Relaxed structures from a DFT study of interstitial H at the coincidence interface of Si-terminated CoSi2(111) with N-terminated wurtzite AlN(000-1)

They can include metastable forms and reference structures, such as a clean host or a free molecule. Learned potentials proposed many of the starting structures, and made any amorphous part.

A periodic cell (Al52Co36HN52Si72), relaxed in r2SCAN with the first 53 atoms held:
213
Lattice="11.2757 0 0 -5.6379 9.765 0 -1.1469 0.1713 22.6088" pbc="T T T"
Co 1.336 0.037 0.411
Co 5.09 0.062 0.425
Co 3.143 3.246 0.444
Co -0.554 3.274 0.433
Co -2.417 6.636 0.377
Co 5.113 6.554 0.401
Co 3.284 9.759 0.373
Co 6.971 3.286 0.582
Si -0.534 5.492 1.172
Si 3.195 5.456 1.185
Si 1.358 8.713 1.197
Si 5.07 2.213 1.343
Si 8.859 2.172 1.307
Si 6.989 5.485 1.274
Si 5.119 8.709 1.316
Si -2.42 8.757 1.317
Si 1.305 2.182 1.351
N 0.176 6.709 19.482
N 4.488 2.232 19.63
N 7.559 2.936 19.614
N -0.649 3.712 19.625
N 2.351 4.533 19.625
N 5.415 5.24 19.62
N -2.798 5.924 19.609
N 3.19 7.514 19.621
N -2.012 8.928 19.637
N 0.988 9.7 19.614
N 9.715 0.719 19.677
N 1.488 1.466 19.693
N -5.023 8.213 19.681
Al 6.229 1.706 20.177
Al 4.09 4 20.186
Al 7.144 4.7 20.184
Al -1.04 5.482 20.207
Al 1.856 6.281 20.202
Al -0.272 8.388 20.196
Al 3.259 0.918 20.273
Al -1.973 2.517 20.271
Al 1.117 3.248 20.291
Al 4.889 6.96 20.266
Al -3.301 7.631 20.295
Al 2.716 9.279 20.291
Al 0.179 0.21 20.4
Si 0.177 4.501 22.486
Si -5.459 7.832 22.547
Si 2.111 7.807 22.468
Si -1.71 7.852 22.473
Si -1.66 1.294 22.553
Si 2.057 1.276 22.568
Si 5.848 1.311 22.583
Si 3.943 4.515 22.59
Si -3.594 4.557 22.588
Co 0.189 6.721 22.59
Si 8.866 0.02 2.748
Si 1.346 6.554 2.716
Si 1.337 0.031 2.789
Si 5.088 0.039 2.772
Si -0.537 3.267 2.774
Si 3.2 3.256 2.796
Si 6.971 3.255 2.85
Si -2.419 6.572 2.751
Si 5.098 6.553 2.754
Co -0.51 5.475 3.442
Co 3.197 5.461 3.442
Co 6.974 5.464 3.504
Co 1.335 8.707 3.473
Co 1.323 2.174 3.628
Co 5.069 2.163 3.639
Co 8.878 2.156 3.577
Co -2.42 8.736 3.596
Co 5.09 8.725 3.585
Si -2.4 4.377 4.199
Si 1.341 4.372 4.31
Si 5.081 4.384 4.273
Si -4.306 7.626 4.305
Si -0.536 7.634 4.305
Si 3.2 7.618 4.308
Si -0.541 1.093 4.438
Si 6.99 1.086 4.369
Si 3.182 1.102 4.467
Si -0.491 5.491 5.741
Si 3.203 5.455 5.729
Si 6.971 5.467 5.749
Si 8.891 2.138 5.838
Si 1.343 8.698 5.793
Si 5.077 2.148 5.896
Si 1.324 2.167 5.89
Si -2.447 8.738 5.895
Si 5.057 8.741 5.875
Co -2.39 4.396 6.455
Co 1.374 4.4 6.642
Co 5.088 4.385 6.591
Co -4.323 7.612 6.601
Co -0.517 7.636 6.629
Co 3.166 7.585 6.605
Co 7.053 1.083 6.779
Co -0.569 1.09 6.951
Co 3.078 1.078 6.998
Si 7.036 3.313 7.081
Si -0.544 3.358 7.127
Si -2.43 6.529 7.148
Si 5.06 6.541 7.135
Si 3.228 3.308 7.269
Si -0.534 9.798 7.291
Si 1.306 6.495 7.454
Si 3.195 9.595 7.539
Si -4.398 9.553 7.62
Si -2.332 4.074 8.744
Si 5.301 3.708 8.754
Si 3.216 7.189 8.854
Si -4.469 7.289 8.896
Si -0.633 7.294 8.903
Si 6.958 0.491 9.004
Si 1.461 4.236 8.975
Si 1.471 1.65 9.123
Co 7.223 2.711 9.231
Co 5.065 5.846 9.242
Si 10.403 0.587 9.271
Co 3.595 2.377 9.327
Co -0.386 2.948 9.275
Co -2.511 6.189 9.355
Co -0.924 9.556 9.456
Co 1.415 6.335 10.076
Co 2.893 9.017 10.14
Co -4.72 9.351 10.083
Si 7.031 4.87 10.168
Si 3.618 4.413 10.329
Si -0.675 5.185 10.291
Si 5.549 1.776 10.356
Si 9.038 2.166 10.355
Si 4.94 7.723 10.468
Si -2.842 8.075 10.456
Si 0.635 8.434 10.54
Si 3.001 0.673 10.594
H 1.019 3.131 11.295
N 7.069 4.78 12.036
N 6.053 1.761 12.134
N 9.197 2.407 12.138
N 3.965 4.11 12.126
N -1.041 5.374 12.11
N 0.242 0.207 12.222
N 1.909 6.239 12.204
N 4.969 7.138 12.191
N -3.101 7.756 12.241
N -0.085 8.483 12.234
N 2.774 9.268 12.236
N 3.176 0.944 12.346
N 1.047 3.179 12.325
Al 7.447 2.992 12.643
Al -2.799 5.947 12.638
Al 9.773 0.643 12.723
Al 5.338 5.336 12.655
Al 3.164 7.524 12.735
Al 4.381 2.326 12.79
Al -0.729 3.634 12.756
Al 2.27 4.546 12.815
Al 0.229 6.687 12.761
Al -4.915 8.296 12.775
Al 1.105 9.821 12.813
Al 1.437 1.419 12.868
Al -1.836 8.996 12.853
N 9.743 0.72 14.649
N 7.521 2.98 14.57
N -0.707 3.691 14.639
N 5.373 5.25 14.582
N -2.847 5.954 14.569
N 1.478 1.47 14.739
N 4.48 2.271 14.671
N 2.324 4.478 14.691
N 0.162 6.72 14.661
N 3.217 7.492 14.656
N -4.978 8.227 14.674
N -1.946 8.991 14.71
N 1.049 9.783 14.686
Al 6.226 1.759 15.248
Al -2.014 2.452 15.225
Al 7.109 4.734 15.188
Al -1.134 5.449 15.211
Al 1.919 6.245 15.231
Al 4.959 7.001 15.227
Al -3.26 7.707 15.24
Al 2.798 9.25 15.238
Al 0.183 0.206 15.281
Al 3.212 0.978 15.288
Al 1.033 3.217 15.283
Al 4.071 4.02 15.257
Al -0.225 8.487 15.258
N 6.235 1.732 17.143
N -1.994 2.462 17.13
N 7.12 4.72 17.103
N -1.125 5.448 17.093
N 1.926 6.241 17.113
N 4.954 6.989 17.136
N -3.285 7.705 17.14
N -0.256 8.483 17.129
N 2.78 9.249 17.14
N 0.179 0.209 17.181
N 3.211 0.963 17.178
N 1.052 3.221 17.17
N 4.085 3.996 17.151
Al 0.177 6.717 17.635
Al 4.498 2.232 17.736
Al 7.555 2.965 17.717
Al -0.685 3.712 17.727
Al 2.34 4.501 17.728
Al 5.397 5.246 17.721
Al -2.837 5.957 17.713
Al 3.213 7.499 17.719
Al -1.994 8.96 17.735
Al 1.037 9.727 17.718
Al 9.722 0.715 17.768
Al 1.474 1.463 17.782
Al -5.017 8.225 17.767

A periodic cell (Al52Co36HN52Si72), relaxed in r2SCAN with the first 53 atoms held:
213
Lattice="11.2757 0 0 -5.6379 9.765 0 -1.1469 0.1713 22.6088" pbc="T T T"
Co 1.336 0.037 0.411
Co 5.09 0.062 0.425
Co 3.143 3.246 0.444
Co -0.554 3.274 0.433
Co -2.417 6.636 0.377
Co 5.113 6.554 0.401
Co 3.284 9.759 0.373
Co 6.971 3.286 0.582
Si -0.534 5.492 1.172
Si 3.195 5.456 1.185
Si 1.358 8.713 1.197
Si 5.07 2.213 1.343
Si 8.859 2.172 1.307
Si 6.989 5.485 1.274
Si 5.119 8.709 1.316
Si -2.42 8.757 1.317
Si 1.305 2.182 1.351
N 0.176 6.709 19.482
N 4.488 2.232 19.63
N 7.559 2.936 19.614
N -0.649 3.712 19.625
N 2.351 4.533 19.625
N 5.415 5.24 19.62
N -2.798 5.924 19.609
N 3.19 7.514 19.621
N -2.012 8.928 19.637
N 0.988 9.7 19.614
N 9.715 0.719 19.677
N 1.488 1.466 19.693
N -5.023 8.213 19.681
Al 6.229 1.706 20.177
Al 4.09 4 20.186
Al 7.144 4.7 20.184
Al -1.04 5.482 20.207
Al 1.856 6.281 20.202
Al -0.272 8.388 20.196
Al 3.259 0.918 20.273
Al -1.973 2.517 20.271
Al 1.117 3.248 20.291
Al 4.889 6.96 20.266
Al -3.301 7.631 20.295
Al 2.716 9.279 20.291
Al 0.179 0.21 20.4
Si 0.177 4.501 22.486
Si -5.459 7.832 22.547
Si 2.111 7.807 22.468
Si -1.71 7.852 22.473
Si -1.66 1.294 22.553
Si 2.057 1.276 22.568
Si 5.848 1.311 22.583
Si 3.943 4.515 22.59
Si -3.594 4.557 22.588
Co 0.189 6.721 22.59
Si 8.865 0.027 2.748
Si -2.421 6.578 2.748
Si 1.346 6.562 2.718
Si 1.337 0.035 2.79
Si 5.087 0.049 2.775
Si -0.535 3.268 2.775
Si 3.199 3.264 2.8
Si 6.969 3.272 2.849
Si 5.096 6.565 2.755
Co -0.511 5.478 3.433
Co 3.197 5.472 3.445
Co 6.969 5.486 3.513
Co 1.334 8.718 3.475
Co 1.324 2.172 3.637
Co 5.075 2.179 3.638
Co 8.873 2.166 3.573
Co -2.419 8.737 3.592
Co 5.087 8.736 3.589
Si -2.404 4.387 4.185
Si 1.34 4.373 4.299
Si 5.078 4.397 4.282
Si -0.534 7.638 4.301
Si 3.201 7.633 4.313
Si -4.31 7.653 4.325
Si -0.548 1.108 4.44
Si 6.988 1.097 4.374
Si 3.195 1.109 4.459
Si -0.499 5.487 5.729
Si 3.192 5.479 5.734
Si 8.876 2.166 5.834
Si 6.954 5.52 5.762
Si 1.346 8.719 5.795
Si 1.324 2.142 5.922
Si 5.09 2.166 5.897
Si -2.425 8.739 5.884
Si 5.057 8.779 5.892
Co -2.419 4.423 6.428
Co 1.364 4.392 6.618
Co 5.081 4.427 6.603
Co -0.5 7.614 6.621
Co 3.157 7.611 6.613
Co -4.326 7.696 6.646
Co 7.054 1.105 6.795
Co -0.588 1.124 6.947
Co 3.166 1.074 6.941
Si 7.01 3.344 7.087
Si -0.566 3.385 7.127
Si -2.438 6.544 7.144
Si 5.057 6.589 7.139
Si 3.219 3.323 7.239
Si -0.498 9.761 7.29
Si 1.318 6.492 7.456
Si 3.198 9.619 7.579
Si -4.382 9.713 7.701
H 2.585 1.499 8.384
Si -2.416 4.139 8.724
Si 5.209 3.75 8.779
Si 1.412 4.253 8.904
Si -0.66 7.314 8.888
Si 3.211 7.251 8.865
Si -4.495 7.418 8.918
Si 6.941 0.543 9.026
Si -0.763 0.746 9.214
Co 7.142 2.762 9.233
Co -0.523 3.064 9.299
Co 5.079 5.913 9.251
Co 3.4 2.518 9.385
Co -2.57 6.259 9.358
Co -0.951 9.568 9.472
Co 1.452 6.294 10.057
Co 2.932 9.121 10.136
Si 7 4.901 10.184
Si 5.466 1.804 10.341
Si 8.949 2.132 10.334
Si 3.559 4.578 10.336
Si -0.731 5.22 10.272
Co -4.769 9.504 10.252
Si 1.214 2.332 10.418
Si 4.937 7.785 10.49
Si -2.866 8.141 10.47
Si 0.649 8.429 10.518
Si 2.971 0.734 10.625
N 7.064 4.789 12.045
N 6.039 1.771 12.123
N 9.175 2.38 12.12
N 1.088 3.037 12.146
N 3.964 4.128 12.115
N -1.033 5.36 12.095
N 1.905 6.203 12.196
N 4.961 7.143 12.195
N -3.102 7.762 12.247
N -0.075 8.471 12.215
N 2.768 9.256 12.232
N 0.236 0.184 12.294
N 3.211 0.933 12.395
Al 7.44 2.993 12.636
Al -2.792 5.943 12.633
Al 9.758 0.633 12.737
Al -0.687 3.577 12.652
Al 5.33 5.338 12.663
Al 0.23 6.674 12.747
Al 3.152 7.507 12.737
Al 4.387 2.336 12.806
Al 2.24 4.477 12.763
Al -4.916 8.269 12.809
Al 1.096 9.825 12.799
Al 1.467 1.369 12.936
Al -1.818 8.986 12.863
N 7.523 2.975 14.565
N -0.686 3.668 14.573
N 5.368 5.244 14.586
N -2.843 5.944 14.563
N 0.164 6.71 14.647
N 9.739 0.706 14.657
N 4.485 2.269 14.684
N 2.31 4.45 14.655
N 3.211 7.479 14.655
N -4.976 8.207 14.698
N -1.939 8.975 14.72
N 1.046 9.776 14.678
N 1.484 1.448 14.781
Al 6.231 1.754 15.249
Al -2.006 2.45 15.203
Al 7.109 4.728 15.185
Al -1.125 5.425 15.183
Al 1.915 6.222 15.214
Al 4.953 6.989 15.236
Al -3.252 7.693 15.25
Al 2.791 9.24 15.239
Al 0.177 0.188 15.297
Al 3.228 0.964 15.301
Al 1.029 3.202 15.279
Al 4.062 4.015 15.253
Al -0.218 8.473 15.259
N 6.239 1.727 17.144
N -1.99 2.461 17.117
N 4.08 3.993 17.148
N 7.12 4.715 17.101
N -1.122 5.435 17.075
N 1.926 6.229 17.101
N 4.95 6.983 17.141
N -3.282 7.697 17.146
N -0.251 8.474 17.129
N 2.778 9.243 17.14
N 0.177 0.201 17.19
N 3.218 0.955 17.186
N 1.05 3.216 17.166
Al 0.178 6.705 17.63
Al 4.501 2.229 17.736
Al 7.559 2.962 17.714
Al -0.684 3.706 17.727
Al 2.338 4.495 17.729
Al 5.396 5.24 17.721
Al -2.833 5.948 17.71
Al 3.209 7.492 17.718
Al -1.99 8.952 17.738
Al 1.038 9.721 17.719
Al 9.72 0.711 17.767
Al 1.475 1.456 17.781
Al -5.017 8.217 17.77

A periodic cell (Al52Co36HN52Si72), relaxed in r2SCAN with the first 53 atoms held:
213
Lattice="11.2757 0 0 -5.6379 9.765 0 -1.1469 0.1713 22.6088" pbc="T T T"
Co 1.336 0.037 0.411
Co 5.09 0.062 0.425
Co 3.143 3.246 0.444
Co -0.554 3.274 0.433
Co -2.417 6.636 0.377
Co 5.113 6.554 0.401
Co 3.284 9.759 0.373
Co 6.971 3.286 0.582
Si -0.534 5.492 1.172
Si 3.195 5.456 1.185
Si 1.358 8.713 1.197
Si 5.07 2.213 1.343
Si 8.859 2.172 1.307
Si 6.989 5.485 1.274
Si 5.119 8.709 1.316
Si -2.42 8.757 1.317
Si 1.305 2.182 1.351
N 0.176 6.709 19.482
N 4.488 2.232 19.63
N 7.559 2.936 19.614
N -0.649 3.712 19.625
N 2.351 4.533 19.625
N 5.415 5.24 19.62
N -2.798 5.924 19.609
N 3.19 7.514 19.621
N -2.012 8.928 19.637
N 0.988 9.7 19.614
N 9.715 0.719 19.677
N 1.488 1.466 19.693
N -5.023 8.213 19.681
Al 6.229 1.706 20.177
Al 4.09 4 20.186
Al 7.144 4.7 20.184
Al -1.04 5.482 20.207
Al 1.856 6.281 20.202
Al -0.272 8.388 20.196
Al 3.259 0.918 20.273
Al -1.973 2.517 20.271
Al 1.117 3.248 20.291
Al 4.889 6.96 20.266
Al -3.301 7.631 20.295
Al 2.716 9.279 20.291
Al 0.179 0.21 20.4
Si 0.177 4.501 22.486
Si -5.459 7.832 22.547
Si 2.111 7.807 22.468
Si -1.71 7.852 22.473
Si -1.66 1.294 22.553
Si 2.057 1.276 22.568
Si 5.848 1.311 22.583
Si 3.943 4.515 22.59
Si -3.594 4.557 22.588
Co 0.189 6.721 22.59
Si 8.87 0.025 2.747
Si -2.42 6.575 2.747
Si 1.349 6.558 2.715
Si 1.339 0.032 2.79
Si 5.091 0.045 2.773
Si -0.529 3.261 2.777
Si 3.2 3.259 2.801
Si 6.97 3.271 2.848
Si 5.097 6.562 2.755
Co -0.507 5.472 3.428
Co 3.198 5.467 3.444
Co 6.969 5.485 3.515
Co 1.34 8.714 3.47
Co 1.33 2.165 3.65
Co 5.077 2.175 3.638
Co 8.876 2.163 3.568
Co -2.417 8.733 3.588
Co 5.091 8.733 3.592
Si -2.401 4.384 4.176
Si 1.343 4.368 4.302
Si 5.078 4.393 4.28
Si -0.529 7.631 4.287
Si 3.207 7.624 4.311
Si -4.306 7.651 4.329
Si -0.545 1.105 4.444
Si 6.993 1.094 4.369
Si 3.201 1.101 4.461
Si -0.494 5.477 5.722
Si 3.192 5.468 5.736
Si 8.879 2.167 5.826
Si 6.952 5.521 5.763
Si 1.364 8.705 5.783
Si 5.094 2.161 5.897
Si -2.418 8.726 5.873
Si 5.061 8.777 5.898
Si 1.336 2.119 5.954
Co -2.418 4.42 6.415
Co 1.367 4.386 6.623
Co 5.075 4.419 6.598
Co -0.491 7.601 6.598
Co 3.165 7.6 6.612
Co -4.319 7.703 6.66
Co 7.068 1.101 6.787
Co 3.194 1.045 6.959
Co -0.602 1.122 6.952
Si 7.014 3.341 7.079
Si -0.565 3.382 7.124
Si -2.429 6.537 7.138
Si 5.064 6.582 7.141
Si -0.46 9.731 7.243
Si 3.207 3.294 7.265
Si 1.314 6.493 7.454
Si 3.194 9.604 7.584
Si -4.386 9.74 7.718
H 3.413 0.917 8.597
Si -2.417 4.167 8.713
Si 5.224 3.76 8.766
Si 1.396 4.27 8.91
Si 3.203 7.243 8.865
Si -0.68 7.348 8.869
Si -4.516 7.434 8.925
Si 6.938 0.559 9.014
Si -0.789 0.748 9.223
Co 7.154 2.774 9.233
Co -0.534 3.077 9.299
Co 5.067 5.918 9.26
Co 3.457 2.487 9.4
Co -2.585 6.284 9.355
Co -0.994 9.634 9.428
Co 1.388 6.35 10.022
Co 2.894 9.103 10.134
Si 6.999 4.912 10.184
Co -4.776 9.526 10.248
Si 8.951 2.162 10.339
Si 3.578 4.544 10.333
Si -0.749 5.244 10.268
Si 5.497 1.83 10.361
Si 1.217 2.338 10.399
Si 4.917 7.804 10.49
Si -2.891 8.152 10.479
Si 0.597 8.475 10.51
Si 2.95 0.738 10.658
N 7.059 4.796 12.047
N 6.041 1.777 12.134
N 9.171 2.389 12.124
N 1.086 3.045 12.135
N 3.961 4.132 12.118
N -1.043 5.371 12.094
N 1.896 6.213 12.183
N 4.954 7.153 12.193
N -0.096 8.488 12.213
N 2.759 9.262 12.234
N 0.227 0.193 12.294
N -3.112 7.771 12.254
N 3.2 0.938 12.415
Al 7.439 3.003 12.645
Al -0.689 3.589 12.647
Al -2.799 5.951 12.636
Al 9.748 0.639 12.737
Al 5.325 5.348 12.661
Al 0.224 6.686 12.738
Al 3.143 7.512 12.732
Al 4.382 2.341 12.81
Al 2.233 4.488 12.756
Al -4.926 8.278 12.813
Al 1.091 9.828 12.804
Al 1.452 1.382 12.94
Al -1.831 8.991 12.878
N 7.519 2.981 14.57
N -0.689 3.675 14.569
N 2.306 4.456 14.65
N 5.364 5.25 14.585
N -2.848 5.95 14.566
N 0.159 6.718 14.641
N 9.733 0.711 14.657
N 4.482 2.274 14.687
N 3.206 7.484 14.652
N -4.982 8.214 14.7
N -1.946 8.979 14.73
N 1.04 9.78 14.681
N 1.476 1.456 14.784
Al -2.008 2.456 15.204
Al 7.104 4.733 15.188
Al -1.129 5.432 15.181
Al 1.91 6.228 15.211
Al 4.947 6.994 15.236
Al 2.786 9.244 15.239
Al 0.171 0.194 15.299
Al 3.221 0.971 15.302
Al 6.228 1.759 15.251
Al 1.025 3.21 15.279
Al 4.057 4.021 15.252
Al -3.259 7.697 15.254
Al -0.223 8.477 15.262
N 6.236 1.73 17.145
N -1.991 2.464 17.117
N 4.077 3.997 17.147
N 7.117 4.718 17.102
N -1.124 5.438 17.074
N 1.923 6.232 17.099
N 4.947 6.985 17.141
N -3.286 7.699 17.149
N -0.254 8.476 17.131
N 2.776 9.245 17.14
N 0.174 0.204 17.192
N 3.214 0.958 17.188
N 1.048 3.22 17.166
Al 0.176 6.708 17.631
Al 4.498 2.232 17.736
Al 7.557 2.964 17.714
Al -0.686 3.709 17.727
Al 2.336 4.498 17.729
Al 5.393 5.242 17.722
Al -2.835 5.95 17.711
Al 3.206 7.494 17.718
Al -1.993 8.955 17.738
Al 1.036 9.724 17.72
Al 9.718 0.714 17.767
Al 1.473 1.46 17.782
Al -5.02 8.22 17.771

A periodic cell (Al52Co36HN52Si72), relaxed in r2SCAN with the first 53 atoms held:
213
Lattice="11.2757 0 0 -5.6379 9.765 0 -1.1469 0.1713 22.6088" pbc="T T T"
Co 1.336 0.037 0.411
Co 5.09 0.062 0.425
Co 3.143 3.246 0.444
Co -0.554 3.274 0.433
Co -2.417 6.636 0.377
Co 5.113 6.554 0.401
Co 3.284 9.759 0.373
Co 6.971 3.286 0.582
Si -0.534 5.492 1.172
Si 3.195 5.456 1.185
Si 1.358 8.713 1.197
Si 5.07 2.213 1.343
Si 8.859 2.172 1.307
Si 6.989 5.485 1.274
Si 5.119 8.709 1.316
Si -2.42 8.757 1.317
Si 1.305 2.182 1.351
N 0.176 6.709 19.482
N 4.488 2.232 19.63
N 7.559 2.936 19.614
N -0.649 3.712 19.625
N 2.351 4.533 19.625
N 5.415 5.24 19.62
N -2.798 5.924 19.609
N 3.19 7.514 19.621
N -2.012 8.928 19.637
N 0.988 9.7 19.614
N 9.715 0.719 19.677
N 1.488 1.466 19.693
N -5.023 8.213 19.681
Al 6.229 1.706 20.177
Al 4.09 4 20.186
Al 7.144 4.7 20.184
Al -1.04 5.482 20.207
Al 1.856 6.281 20.202
Al -0.272 8.388 20.196
Al 3.259 0.918 20.273
Al -1.973 2.517 20.271
Al 1.117 3.248 20.291
Al 4.889 6.96 20.266
Al -3.301 7.631 20.295
Al 2.716 9.279 20.291
Al 0.179 0.21 20.4
Si 0.177 4.501 22.486
Si -5.459 7.832 22.547
Si 2.111 7.807 22.468
Si -1.71 7.852 22.473
Si -1.66 1.294 22.553
Si 2.057 1.276 22.568
Si 5.848 1.311 22.583
Si 3.943 4.515 22.59
Si -3.594 4.557 22.588
Co 0.189 6.721 22.59
Si 8.873 0.029 2.746
Si -2.433 6.578 2.743
Si 1.345 6.559 2.7
Si 1.334 0.037 2.78
Si 5.081 0.051 2.773
Si -0.537 3.259 2.772
Si 3.198 3.255 2.799
Si 6.966 3.272 2.847
Si 5.096 6.564 2.752
Co -0.515 5.473 3.417
Co 3.193 5.468 3.437
Co 6.963 5.486 3.517
Co 1.34 8.718 3.46
Co 1.321 2.167 3.636
Co 5.074 2.177 3.634
Co 8.87 2.165 3.571
Co -2.434 8.741 3.573
Co 5.098 8.737 3.586
Si -2.408 4.383 4.173
Si -0.54 7.641 4.224
Si 1.336 4.37 4.262
Si 5.073 4.391 4.276
Si 3.208 7.631 4.276
Si -4.311 7.655 4.341
Si -0.549 1.106 4.44
Si 6.985 1.098 4.367
Si 3.189 1.109 4.464
Si -0.509 5.479 5.702
Si 3.189 5.47 5.73
Si 8.873 2.158 5.83
Si 6.935 5.518 5.763
Si 1.35 8.725 5.779
Si 1.32 2.112 5.936
Si 5.077 2.157 5.893
Si -2.458 8.753 5.853
Si 5.081 8.786 5.894
Co -2.429 4.42 6.414
Co -0.531 7.641 6.492
Co 1.357 4.375 6.56
Co 5.064 4.419 6.597
Co 3.187 7.618 6.553
Co -4.323 7.699 6.693
Co 7.054 1.095 6.79
Co -0.601 1.119 6.949
Co 3.162 1.055 6.921
Si 7.01 3.332 7.069
Si -0.565 3.382 7.117
Si -2.415 6.546 7.074
Si 5.05 6.582 7.147
Si 3.184 3.278 7.261
Si 1.288 6.538 7.26
Si -0.522 9.756 7.265
Si 3.189 9.598 7.574
Si -4.357 9.764 7.75
Si 5.229 3.723 8.724
Si -2.422 4.148 8.709
Si 3.144 7.21 8.824
Si -0.814 7.432 8.77
Si 1.386 4.306 8.868
Si 6.919 0.543 9.01
Si -4.601 7.484 8.954
Si -0.797 0.752 9.21
Co 7.148 2.76 9.228
Co -0.534 3.073 9.292
Co 5.031 5.889 9.272
Co -2.69 6.28 9.282
Co 3.434 2.503 9.395
Co -1.06 9.645 9.428
Co 1.103 6.479 9.546
Co 2.853 9.063 10.137
Si 6.971 4.883 10.187
Si -0.8 5.301 10.209
Si 5.464 1.813 10.338
Si 8.948 2.166 10.331
Co -4.827 9.496 10.265
Si 1.232 2.407 10.399
Si 3.689 4.427 10.384
Si -2.893 8.144 10.446
Si 4.849 7.764 10.506
Si 0.505 8.476 10.47
Si 2.903 0.741 10.599
H 2.007 6.216 11.338
N 6.046 1.755 12.125
N 9.175 2.392 12.118
N 7.063 4.784 12.052
N -1.037 5.387 12.071
N 1.094 3.064 12.156
N 3.994 4.095 12.177
N 4.955 7.136 12.225
N -3.112 7.761 12.232
N -0.1 8.469 12.213
N 2.768 9.251 12.247
N 0.222 0.189 12.296
N 3.19 0.932 12.38
N 1.958 6.206 12.377
Al 7.437 2.988 12.64
Al -0.689 3.602 12.631
Al -2.799 5.948 12.629
Al 9.75 0.648 12.737
Al 5.344 5.336 12.693
Al 4.399 2.296 12.821
Al 2.276 4.415 12.835
Al 0.196 6.691 12.764
Al 3.212 7.563 12.839
Al -4.917 8.274 12.802
Al 1.094 9.81 12.79
Al 1.454 1.376 12.928
Al -1.842 8.99 12.855
N 7.522 2.975 14.57
N -0.684 3.678 14.563
N 5.373 5.247 14.61
N -2.841 5.947 14.562
N 9.736 0.713 14.66
N 4.487 2.258 14.695
N 2.318 4.447 14.697
N 0.172 6.71 14.652
N 3.222 7.492 14.714
N -4.974 8.211 14.698
N -1.944 8.975 14.716
N 1.046 9.772 14.677
N 1.481 1.453 14.777
Al -2.003 2.458 15.202
Al 7.116 4.727 15.193
Al -1.126 5.428 15.187
Al 1.92 6.225 15.244
Al 0.176 0.191 15.295
Al 3.221 0.961 15.305
Al 6.235 1.749 15.253
Al 1.022 3.199 15.291
Al 4.076 4.006 15.272
Al 4.969 6.992 15.264
Al -3.253 7.695 15.251
Al -0.222 8.478 15.26
Al 2.788 9.258 15.261
N 6.24 1.726 17.146
N -1.988 2.465 17.115
N 7.124 4.715 17.105
N -1.121 5.437 17.076
N 1.926 6.23 17.117
N -3.281 7.697 17.147
N -0.252 8.475 17.129
N 0.177 0.201 17.189
N 3.215 0.954 17.188
N 1.048 3.215 17.173
N 4.084 3.991 17.159
N 4.956 6.983 17.157
N 2.777 9.25 17.153
Al 0.176 6.708 17.636
Al 4.502 2.226 17.74
Al 7.561 2.961 17.716
Al -0.685 3.708 17.732
Al 2.339 4.492 17.735
Al 5.4 5.238 17.729
Al -2.832 5.949 17.714
Al 3.212 7.496 17.724
Al -1.991 8.952 17.741
Al 1.036 9.723 17.725
Al 9.723 0.716 17.771
Al 1.474 1.456 17.785
Al -5.013 8.22 17.777
